Relaxed structures from a DFT study of the aqueous equilibrium [Co(H2O)6]²⁺ + C2H4NO2⁻ ⇌ [Co(C2H4NO2)(H2O)4]⁺ + 2 H2O; ligand, in any protonation state: acetohydroxamate

They can include metastable forms and fragments. Learned potentials proposed many of the starting structures.

A dissolved species (2 C, 1 Co, 12 H, 1 N and 6 O atoms, charge +1, quartet), relaxed in B3LYP-D4 in a continuum of water:
22
pbc="F F F"
Co -0.793 -0.36 -0.04
C 3.175 1.193 0.157
C 1.759 0.734 0.318
O 1.282 -0.227 -0.365
N 0.985 1.35 1.199
O -0.296 0.946 1.405
H 3.852 0.348 0.361
H 3.418 2.025 0.831
H 3.336 1.509 -0.885
O -1.016 1.15 -1.582
O -2.913 -0.253 0.264
O -0.861 -2.035 1.355
O -0.967 -1.92 -1.488
H -0.394 1.056 -2.322
H -3.251 -0.893 0.911
H -1.802 -2.415 -1.48
H -0.652 -1.753 2.26
H -3.243 0.61 0.562
H -1.894 1.205 -1.992
H 1.325 2.112 1.786
H -0.216 -2.732 1.155
H -0.835 -1.648 -2.41

A dissolved species (2 C, 1 Co, 14 H, 1 N and 7 O atoms, charge +1, quartet), relaxed in B3LYP-D4 in a continuum of water:
25
pbc="F F F"
Co 0.929 -0.688 -0.355
C -2.874 2.088 1.294
C -1.78 1.055 1.322
O -2.016 -0.138 1.658
N -0.564 1.471 0.968
O 0.552 0.701 1.018
H -2.516 3.078 0.978
H -3.667 1.751 0.61
H -3.311 2.167 2.302
O -0.8 -1.841 0.074
O 2.841 0.246 -0.797
O 1.523 -2.056 -1.902
O -0.174 0.302 -1.937
O 2.04 -1.866 1.078
H -1.309 -1.27 0.725
H -0.414 2.45 0.723
H -1.39 -1.96 -0.687
H 2.897 1.152 -0.453
H 3.048 0.321 -1.743
H 2.157 -2.737 -1.627
H 0.802 -2.535 -2.341
H 0.362 0.91 -2.472
H -0.919 0.838 -1.618
H 2.944 -1.54 1.221
H 1.64 -1.901 1.961

A dissolved species (2 C, 1 Co, 10 H, 1 N and 5 O atoms, charge +1, quartet), relaxed in B3LYP-D4 in a continuum of water:
19
pbc="F F F"
Co 0.54 -0.406 -0.823
C -1.639 0.929 2.645
C -0.95 0.276 1.487
O -0.204 0.923 0.692
N -1.128 -1.023 1.29
O -0.509 -1.649 0.25
H -0.883 1.39 3.298
H -2.237 0.214 3.226
H -2.293 1.731 2.267
O -0.356 0.831 -2.208
O 2.442 0.195 -0.298
O 1.26 -1.816 -2.208
H -1.708 -1.606 1.892
H -0.451 1.771 -1.981
H -0.049 0.798 -3.129
H 2.53 1.055 0.144
H 3.153 0.151 -0.957
H 0.581 -2.277 -2.728
H 1.901 -1.488 -2.859

A dissolved species (2 C, 1 Co, 12 H, 1 N and 6 O atoms, charge +1, quartet), relaxed in B3LYP-D4 in a continuum of water:
22
pbc="F F F"
Co -0.768 -0.371 0.036
C 3.162 1.289 0.148
C 1.766 0.784 0.343
O 1.29 -0.164 -0.361
N 1.009 1.341 1.276
O -0.251 0.891 1.512
H 3.869 0.458 0.295
H 3.406 2.102 0.846
H 3.275 1.649 -0.886
O -1.089 1.198 -1.433
O -2.86 -0.314 0.508
O -0.747 -2.112 1.338
O -0.947 -1.858 -1.488
H -0.483 1.162 -2.191
H -3.396 0.314 -0.002
H -1.75 -2.403 -1.472
H -0.623 -1.868 2.27
H -3.333 -1.16 0.455
H -1.979 1.228 -1.82
H 1.35 2.089 1.88
H -0.024 -2.73 1.143
H -0.877 -1.526 -2.397

A dissolved species with 12 outer waters (2 C, 1 Co, 36 H, 1 N and 18 O atoms, charge +1, quartet), relaxed in B3LYP-D4 in a continuum of water:
58
pbc="F F F"
Co -0.043 -0.162 -0.186
C 3.906 1.46 -0.655
C 2.534 1.027 -0.248
O 2.034 -0.078 -0.646
N 1.823 1.811 0.541
O 0.582 1.424 0.943
H 4.631 0.693 -0.344
H 4.18 2.426 -0.211
H 3.947 1.536 -1.753
O -0.356 1.109 -1.902
O -2.132 0.033 0.387
O 0.009 -1.508 1.455
O -0.461 -1.864 -1.41
H -0.193 0.596 -2.724
H -2.587 0.638 -0.249
H -1.356 -2.213 -1.177
H 0.197 -1.029 2.294
H -2.529 -0.86 0.266
H -1.294 1.41 -1.932
H 2.144 2.708 0.929
H 0.569 -2.319 1.424
H -0.448 -1.617 -2.363
O -2.712 4.225 -0.182
H -2.253 4.895 -0.711
H -2.067 3.967 0.529
O 1.233 -3.914 1.121
H 1.548 -3.909 0.18
H 1.937 -4.315 1.651
O -2.947 1.862 -1.443
H -3.726 1.828 -2.017
H -2.929 2.772 -1.036
O 2.775 -1.468 -2.816
H 3.63 -1.207 -3.189
H 2.641 -0.904 -2.011
O -1.481 -4.589 1.227
H -0.513 -4.405 1.233
H -1.735 -4.625 2.161
O -2.739 -2.622 -0.18
H -3.543 -2.988 -0.577
H -2.345 -3.349 0.372
O 1.598 -3.722 -1.551
H 2.248 -3.124 -1.972
H 0.79 -3.16 -1.521
O -1.019 3.38 1.767
H -0.438 2.678 1.365
H -1.589 2.857 2.366
O 0.321 0.397 3.445
H -0.636 0.59 3.527
H 0.554 0.872 2.609
O 0.299 -0.797 -3.803
H 1.243 -1.042 -3.64
H 0.127 -0.959 -4.742
O -2.359 1.146 2.936
H -2.376 0.703 2.055
H -3.218 0.959 3.343
O 1.699 4.327 2.015
H 2.081 4.278 2.904
H 0.746 4.142 2.142
